Relaxed surfaces of GeCu2Se2S (Cc)

Miller indices refer to the conventional cell with roughly a = 6.7 Å, b = 11.6 Å, c = 6.7 Å, beta = 109.3°. A slab's termination, or an adsorbate's site, needn't be the most stable one. Unless it was free, the lattice is the bulk crystal's, which may come from another functional.

A (001) slab (8 Cu, 4 Ge, 4 S and 8 Se atoms), relaxed in r2SCAN+rVV10 with the first 12 atoms held:
24
Lattice="6.6441 0 0 -3.3221 5.7955 0 0 0 24.34" pbc="T T F"
S 0.06 0.922 10.204
Se 3.372 2.898 10.232
Se -0.038 4.793 10.266
Cu 2.175 0.976 11.002
Cu -1.007 2.728 10.994
Ge 2.22 4.823 10.952
S 2.292 4.874 13.338
Se 2.193 1.003 13.4
Se -1.041 2.897 13.366
Ge 4.452 0.972 14.086
Cu 1.224 3.067 14.128
Cu -2.238 4.82 14.136
Se 4.425 0.932 7.067
Se 1.102 2.832 7.058
S -2.208 4.826 7.162
Ge 0.026 0.87 7.78
Cu 3.38 2.949 7.809
Cu -0.064 4.781 7.833
S 4.516 0.944 16.373
Se 1.176 3.047 16.54
Cu 3.475 2.862 16.641
Se -2.059 4.881 16.569
Cu 0.05 1.037 16.67
Ge 0.138 4.963 17.696

A (110) slab (8 Cu, 4 Ge, 4 S and 8 Se atoms), relaxed in r2SCAN+rVV10 with the first 9 atoms held:
24
Lattice="6.6366 0 0 1.0918 6.5903 0 0 0 24.4812" pbc="T T F"
Ge 3.287 0.866 10.085
S 5.517 0.416 10.809
Cu 6.614 2.361 11.011
Se 2.229 2.153 11.749
Cu 3.35 4.262 11.893
Se 5.609 3.855 12.588
Cu 6.668 5.978 12.822
Se 2.29 5.618 13.543
Cu 2.204 1.165 13.932
Se 6.646 0.164 7.03
Se 3.457 1.895 8.011
Cu 1.122 1.959 7.955
Se 6.573 3.676 8.969
Cu 4.248 3.859 8.988
Ge 1.012 5.786 9.056
S 3.201 5.461 10.007
Se 4.466 0.689 14.565
Ge 5.514 2.813 14.666
S 1.123 2.515 15.349
Ge 2.367 4.537 15.646
Cu 6.02 5.763 16.266
S 4.547 4.043 16.36
Cu 0.839 0.831 16.604
Se 1.345 5.488 17.576

A (13-1) slab (16 Cu, 8 Ge, 8 S and 16 Se atoms), relaxed in r2SCAN+rVV10 with the first 24 atoms held:
48
Lattice="7.6946 0 0 1.9139 9.9748 0 0 0 24.6101" pbc="T T F"
Se 3.863 6.151 10.215
Se 1.965 2.773 10.297
Se 5.813 2.773 10.299
S 7.716 6.104 10.348
S 1.942 9.377 10.276
Se 5.783 9.519 10.275
Cu 7.747 1.533 10.975
Cu 1.899 5.047 11.036
Ge 5.731 4.995 11.078
Ge 7.652 8.327 11.088
Cu 3.819 8.383 11.052
Cu 3.9 1.729 11.251
Se 7.716 1.746 13.359
S 5.796 4.972 13.421
Se 1.942 5.114 13.419
Se 3.886 8.343 13.443
Se 7.733 8.342 13.442
S 3.876 1.699 13.493
Cu 5.82 7.102 14.12
Ge 1.89 0.59 14.222
Cu 5.752 0.642 14.181
Ge 3.811 3.922 14.233
Cu 7.673 3.978 14.197
Cu 1.973 7.299 14.396
Se 5.818 0.583 7.034
S 3.779 3.73 7.086
Se 7.718 3.894 7.058
Se 1.962 7.184 7.12
Se 5.768 7.156 7.17
S 1.946 0.521 7.302
Cu 3.907 5.892 7.787
Ge 1.931 2.797 7.916
Cu 5.718 2.823 7.863
Ge 1.909 9.417 7.895
Cu 5.839 9.364 7.854
Cu 7.702 6.109 7.992
S 1.991 0.559 16.512
Se 5.877 7.199 16.539
Se 5.936 0.611 16.614
Se 3.905 3.964 16.621
Se 7.83 4.175 16.613
S 1.858 7.392 16.621
Cu 1.909 2.731 16.739
Cu 3.746 6.309 16.733
Cu 5.829 9.49 16.725
Cu 5.959 2.895 16.794
Ge 2.022 9.472 17.781
Ge 7.764 6.311 17.896

A (22-1) slab (16 Cu, 8 Ge, 8 S and 16 Se atoms), relaxed in r2SCAN+rVV10 with the first 17 atoms held:
48
Lattice="6.6801 0 0 1.1349 12.6913 0 0 0 25.116" pbc="T T F"
Cu 0.844 9.224 10.727
Se 3.107 8.476 10.928
Cu 3.27 6.124 11.244
S 5.368 5.348 11.395
Ge 5.289 2.986 11.731
S 0.829 2.257 11.912
Ge 1.973 12.578 12.199
Se 4.215 11.874 12.352
Se 6.358 8.8 12.764
Cu 4.086 9.548 12.834
Cu 6.373 6.427 13.109
Se 1.961 5.697 13.202
Cu 1.928 3.328 13.574
Se 4.191 2.58 13.775
Cu 4.354 0.228 14.091
S 7.588 12.144 14.241
Ge 7.508 9.781 14.577
Se 3.291 8.107 6.879
Se 5.273 4.868 7.508
Se 0.883 1.469 7.864
Cu 1.322 8.157 7.939
Cu 3.241 6.026 7.986
Cu 5.766 2.732 8.367
S 4.524 11.22 8.418
Ge 4.143 9.093 8.857
Cu 2.626 12.216 8.928
S 6.309 8.091 9.213
Ge 6.385 5.754 9.339
Se 1.933 4.974 9.559
Cu 1.682 2.55 9.777
Se 4.098 2.029 9.894
Cu 5.235 12.347 10.247
Se 7.526 11.595 10.352
S 3.046 9.034 14.747
Ge 3.021 6.644 15.098
Se 5.274 5.938 15.196
Se 0.785 2.957 15.588
Cu 5.173 3.58 15.739
Cu 4.508 10.265 15.856
Cu 0.52 0.639 16.081
Se 4.036 12.554 16.067
Cu 6.809 7.193 16.408
Se 6.565 9.519 16.685
S 2.026 6.241 17.055
Ge 4.495 1.104 17.26
S 4.017 3.227 17.628
Ge 1.618 3.875 17.679
Se 6.3 0.207 18.236

A (13-2) slab (20 Cu, 10 Ge, 10 S and 20 Se atoms), relaxed in r2SCAN+rVV10 with the first 24 atoms held:
60
Lattice="8.6126 0 0 2.5795 11.2365 0 0 0 25.8951" pbc="T T F"
Se 6.325 2.089 10.859
Se 7.146 5.745 10.89
S 8.017 9.502 10.942
Cu 8.841 7.409 11.17
Ge 9.682 11.127 11.231
Cu 8.115 3.602 11.343
Se 2.839 0.887 12.058
S 3.661 4.55 12.132
Se 4.57 8.317 12.138
Cu 4.559 2.496 12.43
Cu 5.311 6.05 12.372
Ge 6.237 9.948 12.47
S 8.897 3.407 13.436
Se 9.784 7.23 13.353
Se 10.606 10.887 13.384
Cu 1.109 1.314 13.664
Ge 1.949 5.032 13.725
Cu 2.962 8.743 13.837
Se 5.451 2.222 14.632
Se 6.298 6.029 14.552
S 7.121 9.691 14.626
Cu 8.019 7.638 14.924
Cu 8.771 11.191 14.866
Ge 7.117 3.853 14.964
Se 7.033 1.718 7.035
S 7.7 5.52 7.203
Se 8.713 9.373 7.185
Ge 10.6 10.819 7.41
Cu 8.22 3.487 7.924
Cu 9.008 7.177 7.877
Se 3.606 0.634 8.163
Se 5.353 8.196 8.244
S 4.549 4.352 8.523
Cu 5.307 2.146 8.638
Ge 6.182 6.033 8.723
Cu 7.04 9.807 8.808
Se 1.159 3.114 9.639
Se 1.995 7.012 9.58
S 2.747 10.673 9.693
Cu 1.985 0.847 9.818
Ge 2.819 4.797 9.927
Cu 3.732 8.627 9.908
Se 2.105 1.136 15.834
Se 2.957 4.809 15.888
S 3.749 8.537 15.896
Ge 5.365 10.119 16.218
Cu 4.67 6.472 16.296
Cu 3.893 2.668 16.403
Cu 8.658 1.508 16.824
Cu 9.483 5.219 16.858
S 7.986 3.608 17.034
Se 8.993 7.459 17.133
Se 9.743 11.009 17.081
Ge 2.253 8.936 17.906
Cu 5.152 0.443 18.08
Cu 6.871 7.655 18.051
Se 6.201 9.913 18.373
S 4.607 2.521 18.484
Se 5.256 6.088 18.552
Ge 6.346 3.931 18.969

A (023) slab (24 Cu, 12 Ge, 12 S and 24 Se atoms), relaxed in r2SCAN+rVV10 with the first 27 atoms held:
72
Lattice="6.6441 0 0 1.141 18.4818 0 0 0 25.6365" pbc="T T F"
S 4.473 4.319 10.643
Ge 3.311 6.354 10.704
S 6.704 12.568 11.001
Cu 5.637 14.536 11.132
Se 1.14 2.469 11.34
Cu 6.588 4.539 11.413
Se 3.284 10.778 11.712
Cu 2.175 12.89 11.733
Se 4.374 0.698 12.015
Cu 3.405 2.887 11.999
Se 6.694 8.985 12.322
Ge 5.543 11.04 12.347
S 2.292 17.349 12.609
Ge 6.633 0.902 12.67
S 3.382 7.116 12.966
Cu 2.315 9.084 13.097
Se 5.603 15.499 13.306
Cu 4.406 17.568 13.378
Se 6.606 5.326 13.678
Cu 5.497 7.438 13.699
Se 2.193 13.728 13.98
Cu 1.224 15.917 13.965
Se 3.372 3.533 14.288
Ge 2.22 5.588 14.312
S 5.614 11.897 14.574
Ge 4.452 13.932 14.635
S 6.704 1.664 14.932
S 5.554 4.838 7.025
Se 1.023 13.006 7.091
Se 2.242 3.112 7.62
Se 4.372 11.532 7.887
Cu 0.807 4.841 8.176
Se 5.541 1.382 8.306
Cu 5.563 6.574 8.295
Ge 4.438 3.431 8.373
Cu 7.209 14.755 8.388
Cu 2.885 13.254 8.496
S 1.021 9.739 8.717
Ge 6.565 11.651 8.701
S 3.318 18.035 9.012
Cu 1.16 1.56 9.089
Se 4.257 8.08 9.408
Cu 3.064 10.309 9.383
Cu 5.391 18.466 9.692
Se 6.614 16.352 9.835
Cu 6.554 8.309 10.019
Se 1.027 6.168 10.074
Ge 2.285 16.618 10.333
Se 3.376 14.481 10.384
Cu 5.565 3.797 15.349
Se 2.293 10.08 15.254
Cu 1.045 12.173 15.451
Se 4.461 18.384 15.641
Cu 2.143 2.032 15.763
Se 5.636 8.526 15.871
Ge 5.596 0.086 16.271
Cu 4.403 10.589 16.27
S 2.291 6.512 16.38
Se 1.208 16.469 16.368
Cu 3.534 16.437 16.489
Cu 4.488 6.669 16.59
S 4.562 14.524 16.862
Ge 1.2 8.727 16.992
Cu 6.789 14.442 16.992
Cu 1.43 4.671 17.26
Ge 4.556 2.958 17.514
Ge 3.456 12.491 17.533
Se 5.76 4.968 17.553
Se 1.145 12.556 17.875
Se 2.326 2.733 18.082
S 5.745 1.198 18.214
Se 4.95 11.156 18.553

A (010) slab (8 Cu, 4 Ge, 4 S and 8 Se atoms), relaxed in r2SCAN+rVV10 with the first 8 atoms held:
24
Lattice="6.6441 0 0 -2.181 6.268 0 0 0 24.0055" pbc="T T F"
Cu 6.588 0.013 11.113
Se -0.038 2.412 11.14
Ge 2.22 3.097 11.109
S 2.292 5.483 11.059
Cu 3.405 0.006 12.865
Se 3.372 2.377 13.034
Se -1.041 5.511 13.036
Cu -1.007 3.14 13.204
Se -0.189 2.604 6.777
Se 2.369 5.439 7.293
Cu -0.126 0.574 7.777
Cu 1.791 3.07 7.829
Cu -0.966 2.994 8.961
Ge 1.152 6.195 9.124
S 3.413 2.311 9.196
Se -1.093 5.444 9.196
Se 2.226 5.498 14.909
Ge 0.017 0.011 14.991
S 0.043 2.331 14.993
Cu 2.214 3.063 15.044
Cu 3.016 0.403 16.388
S -1.06 5.56 16.797
Se 3.361 2.578 17.058
Ge -0.918 3.121 17.177

A (24-1) slab (20 Cu, 10 Ge, 10 S and 20 Se atoms), relaxed in r2SCAN+rVV10 with the first 24 atoms held:
60
Lattice="10.1567 0 0 3.6569 10.9595 0 0 0 24.8861" pbc="T T F"
S 5.998 1.549 10.455
Cu 11.14 4.609 10.481
S 9.575 0.313 10.75
Ge 4.535 3.426 10.654
Ge 8.17 2.224 11.025
Se 6.75 10.064 11.134
Cu 1.515 0.875 11.311
Se 10.426 8.866 11.407
Cu 8.971 10.75 11.7
Se 3.938 7.684 11.823
Cu 12.61 9.55 12.076
Se 7.476 6.445 12.219
S 11.105 5.27 12.623
Cu 6.09 8.33 12.649
Ge 9.642 7.147 12.822
S 4.525 4.033 12.918
Ge 3.12 5.944 13.193
Se 8.2 2.825 13.302
Cu 6.622 4.595 13.48
Se 1.719 1.627 13.575
Cu 10.421 3.511 13.868
Se 5.388 0.445 13.991
Cu 3.903 2.311 14.244
Se 12.583 10.166 14.387
Se 10.372 1.004 6.847
Se 3.855 0.045 7.439
Se 11.095 9.793 7.799
Cu 2.125 1.498 8.121
Cu 9.864 2.716 8.189
S 4.524 8.668 8.432
S 8.029 7.541 8.486
Ge 13.241 10.45 8.496
Cu 5.833 0.258 8.695
Se 11.707 6.286 8.911
Ge 6.742 9.303 8.865
Cu 10.161 8.017 9.13
Se 5.276 5.052 9.168
Cu 3.712 6.819 9.558
Se 8.929 4.072 9.718
Cu 7.335 5.949 9.876
Se 2.339 2.737 10.053
Cu 7.524 1.101 14.804
S 6.07 9.038 14.769
Ge 4.604 10.888 15.043
S 9.605 7.735 15.084
Cu 11.753 8.171 15.188
Se 3.153 6.472 15.531
Cu 5.428 7.096 15.522
Ge 8.236 9.7 15.458
Se 6.713 5.201 15.815
Cu 8.938 5.797 15.884
Se 10.438 4.087 16.214
Cu 2.564 4.331 16.291
Se 4.132 2.737 16.629
S 7.646 1.736 16.923
S 0.937 0.452 17.203
Cu 3.146 0.707 17.314
Ge 6.291 3.523 17.663
Se 8.381 9.988 17.695
Ge 9.698 2.366 17.879

A (010) slab (8 Cu, 4 Ge, 4 S and 8 Se atoms), relaxed in r2SCAN+rVV10:
24
Lattice="6.6441 0 0 -2.181 6.268 0 0 0 23.8877" pbc="T T F"
Se -0.001 2.514 6.934
S 2.395 5.494 6.851
Cu 6.33 0.307 7.682
Ge 1.962 3.514 7.69
Cu 1.32 6.005 8.756
Se 3.383 2.213 9.012
Cu -0.99 2.97 9.091
Se -0.992 5.405 9.095
Cu 2.241 3.131 10.922
S 0.121 2.284 10.966
Se 2.254 5.539 10.956
Ge -2.111 6.165 11.021
Se 3.345 2.405 12.931
Ge -1.021 3.031 12.867
S -0.969 5.418 12.922
Cu 1.151 6.265 12.965
Se 0.099 2.271 14.792
Cu -2.08 6.104 14.797
Se 2.293 5.347 14.876
Cu 2.41 2.871 15.132
Ge 3.053 0.38 16.198
Cu 5.239 3.441 16.206
S 3.485 2.36 17.037
Se -1.091 5.648 16.954

A (100) slab (16 Cu, 8 Ge, 8 S and 16 Se atoms), relaxed in r2SCAN+rVV10 with the first 24 atoms held:
48
Lattice="6.6366 0 0 0 11.591 0 0 0 24.4305" pbc="T T F"
Cu 5.576 0.976 10.208
Ge 5.514 4.823 10.234
Ge 2.195 6.768 10.234
Cu 2.258 10.615 10.208
Cu 2.204 3.067 10.337
Cu 5.523 8.524 10.337
Se 1.199 1.003 11.013
Se 4.517 10.588 11.013
Se 4.456 2.898 11.085
S 1.107 4.874 11.085
S 4.426 6.717 11.085
Se 1.137 8.693 11.085
Cu 1.166 4.82 13.345
Cu 4.484 6.771 13.345
Ge 1.104 0.972 13.372
Ge 4.422 10.619 13.372
Cu 4.431 2.728 13.475
Cu 1.113 8.863 13.475
S 3.334 0.922 14.223
Se 0.045 2.897 14.222
Se 3.425 4.793 14.15
Se 0.107 6.798 14.15
Se 3.364 8.694 14.222
S 0.016 10.669 14.223
Ge 3.309 0.848 6.703
Ge 6.627 10.743 6.703
Cu 6.563 2.581 7.841
Cu 3.31 4.748 7.778
Cu 6.629 6.843 7.778
Cu 3.245 9.01 7.841
Se 2.226 2.75 7.888
Se 5.638 4.752 7.855
Se 2.319 6.839 7.855
Se 5.545 8.841 7.888
S 5.371 0.773 7.973
S 2.052 10.818 7.973
Ge 3.325 4.814 16.518
Ge 0.007 6.777 16.518
Cu 3.435 0.938 16.554
Cu 0.117 10.653 16.554
Cu 0.047 2.98 16.668
Cu 3.365 8.611 16.668
Se 5.638 0.978 17.293
S 5.547 4.885 17.29
S 2.228 6.706 17.29
Se 2.32 10.613 17.293
Se 2.339 2.911 17.457
Se 5.658 8.68 17.457

A (11-1) slab (24 Cu, 12 Ge, 12 S and 24 Se atoms), relaxed in r2SCAN+rVV10 with the first 32 atoms held:
72
Lattice="7.6946 0 0 -3.8538 12.7923 0 0 0 28.852" pbc="T T F"
Cu 0.053 2.445 11.974
Cu -1.874 8.841 11.974
Cu 3.9 2.752 12.117
Cu 1.973 9.148 12.117
Se 3.869 0.369 12.342
Se 1.942 6.765 12.342
S 0.028 0.246 12.413
S -1.899 6.642 12.413
Ge 3.811 6.127 13.636
Cu -0.022 6.158 13.577
Ge 1.884 12.523 13.636
Cu -1.949 12.554 13.577
Se 0.022 3.803 13.945
Se -1.905 10.199 13.945
S 3.876 3.827 14.085
S 1.949 10.223 14.085
Cu 5.752 3.245 15.203
Cu 3.825 9.641 15.203
Ge 1.89 3.22 15.265
Ge -0.036 9.616 15.265
Se 1.972 0.903 15.679
Se 5.819 0.901 15.678
Se 0.045 7.299 15.679
Se 3.892 7.298 15.678
Cu 3.907 0.155 16.878
Cu 1.98 6.551 16.878
Cu 0.059 0.462 17.021
Cu -1.868 6.858 17.021
Se 5.796 4.475 17.246
Se 3.869 10.871 17.246
S 1.955 4.352 17.317
S 0.028 10.748 17.317
Se 0.066 2.439 7.202
Se -1.749 8.849 7.182
S 3.793 2.175 7.376
S 1.97 8.636 7.42
Cu 4.057 4.175 8.069
Cu -0.002 4.49 8.094
Cu -1.925 10.87 8.121
Cu 3.926 8.742 8.508
Ge 1.939 2.045 8.606
Cu 5.767 2.13 8.598
Ge 0.17 8.531 8.569
Se 3.924 6.222 9.036
Se 1.955 12.516 8.96
S 0.016 6.201 9.358
S -1.947 12.576 9.39
Cu 1.991 5.488 10.27
Cu 0.074 11.903 10.277
Ge 3.714 11.933 10.346
Ge 5.743 5.512 10.374
Se 1.958 3.148 10.745
Se 5.817 3.172 10.776
Se 0.038 9.561 10.751
Se 3.886 9.602 10.766
Ge -0.011 3.753 18.528
Cu 1.915 10.287 18.514
Cu 3.849 3.962 18.62
Ge -1.956 10.211 18.59
Se 3.934 1.568 18.838
Se 1.89 7.929 18.862
S 0.012 1.508 18.959
S -2.006 7.954 18.96
Cu 1.935 0.581 19.511
Cu -0.143 6.939 19.587
Ge 5.71 0.979 20.489
Cu 5.81 5.099 20.542
Ge 3.675 7.606 20.541
Se 0.327 4.838 20.577
Se -1.808 11.337 20.577
Se 1.945 11.43 20.558
Se 3.602 5.163 20.683
